Relaxed point defects in InRh2S4 (Fd-3m)

Each is one defect in a periodic cell, named by the atoms that it adds and removes. Nearby atoms may have rearranged, and its site needn't be the most stable one. Unless it was free, the lattice is the bulk crystal's, which may come from another functional.

One Rh vacancy (In8Rh15S32), relaxed in r2SCAN:
55
Lattice="0 0 10.3171 0 -10.3171 0 10.3171 0 0" pbc="T T T"
Rh 7.733 -7.733 0
Rh 0 -5.159 0
Rh 2.584 -2.584 0
Rh 5.159 0 0
S 7.549 -10.117 0.2
S 5.342 -7.931 0.195
S 2.386 -4.975 0.195
S 0.2 -2.768 0.2
In 1.299 -9.018 1.299
In 6.382 -3.935 1.272
S 5.342 -10.122 2.386
S 7.572 -7.908 2.409
S 0.195 -4.975 2.386
S 2.409 -2.745 2.409
Rh 5.163 -7.733 2.584
Rh 2.584 -5.154 2.584
Rh 0 -2.584 2.584
Rh 7.733 0 2.584
S 4.97 -5.347 2.723
S 7.908 -2.409 2.745
S 2.789 -7.529 2.789
S 10.117 -0.2 2.768
In 9.045 -6.382 3.935
In 3.935 -1.272 3.935
S 4.97 -7.594 4.97
S 2.723 -5.347 4.97
S 10.122 -2.386 4.975
S 7.931 -0.195 4.975
Rh 2.584 -7.733 5.163
Rh 7.733 -2.584 5.154
Rh 0 0 5.159
S 2.386 -10.122 5.342
S 0.195 -7.931 5.342
S 7.594 -4.97 5.347
S 5.347 -2.723 5.347
In 6.382 -9.045 6.382
In 1.272 -3.935 6.382
S 0.2 -10.117 7.549
S 7.529 -2.789 7.529
S 2.409 -7.908 7.572
S 5.347 -4.97 7.594
Rh 0 -7.733 7.733
Rh 7.733 -5.163 7.733
Rh 5.154 -2.584 7.733
Rh 2.584 0 7.733
S 7.908 -7.572 7.908
S 10.122 -5.342 7.931
S 2.745 -2.409 7.908
S 4.975 -0.195 7.931
In 3.935 -6.382 9.045
In 9.018 -1.299 9.018
S 10.117 -7.549 10.117
S 7.931 -5.342 10.122
S 4.975 -2.386 10.122
S 2.768 -0.2 10.117
